Relaxed point defects in Cd3ZnTe4 (I-42m)

Each is one defect in a periodic cell, named by the atoms that it adds and removes. Nearby atoms may have rearranged, and its site needn't be the most stable one. Unless it was free, the lattice is the bulk crystal's, which may come from another functional.

One Zn vacancy (Cd24Te32Zn7), relaxed in r2SCAN+rVV10:
63
Lattice="-12.8172 0 0 -12.8172 -12.8172 0 6.4086 6.4086 12.7899" pbc="T T T"
Zn -16.01 -9.624 0.009
Cd -12.817 -6.409 0
Zn -9.624 -3.193 0.009
Cd -6.409 0 0
Cd 0 0 0.038
Te -20.913 -11.136 1.535
Te -17.548 -8.086 1.527
Te -11.136 -8.096 1.535
Te -14.498 -4.722 1.535
Te -8.086 -4.731 1.527
Te -4.722 -1.681 1.535
Te -14.498 -11.136 1.568
Te -11.136 -1.681 1.568
Cd -19.214 -9.623 3.206
Cd -16.011 -6.421 3.206
Cd -9.623 -6.397 3.206
Cd -6.421 -3.194 3.206
Cd -12.736 -9.675 3.263
Cd -12.899 -3.142 3.263
Cd -3.142 -0.082 3.263
Cd -9.675 0.082 3.263
Te -14.333 -7.953 4.865
Te -7.941 -7.941 4.867
Te -11.302 -4.865 4.865
Te -4.877 -4.877 4.867
Te -7.953 -1.515 4.865
Te -4.865 1.515 4.865
Te -1.414 -1.414 4.981
Te 1.414 1.414 4.981
Cd -3.144 -3.144 6.33
Cd 3.144 3.144 6.33
Zn -12.817 -6.409 6.395
Zn -6.409 -6.409 6.395
Zn -6.409 0 6.395
Cd -9.673 -3.144 6.46
Cd -3.144 3.144 6.46
Te -11.403 -1.414 7.809
Te -1.414 1.414 7.809
Te -11.302 -7.953 7.925
Te -17.694 -7.941 7.923
Te -14.333 -4.865 7.925
Te -7.941 -4.877 7.923
Te -4.865 -1.515 7.925
Te -7.953 1.515 7.925
Cd -12.736 -3.142 9.527
Cd -9.675 -0.082 9.527
Cd -3.142 0.082 9.527
Cd -0.082 3.142 9.527
Cd -16.011 -6.397 9.584
Cd -9.623 -6.421 9.584
Cd -6.397 -3.194 9.584
Cd -6.421 3.194 9.584
Te -1.681 -1.681 11.221
Te 1.681 1.681 11.221
Te -11.136 -4.722 11.255
Te -4.731 -4.731 11.263
Te -8.096 -1.681 11.255
Te -4.722 1.681 11.255
Te -1.681 4.722 11.255
Te 4.731 4.731 11.263
Zn -3.193 -3.193 12.781
Cd 0 0 12.752
Zn 3.193 3.193 12.781
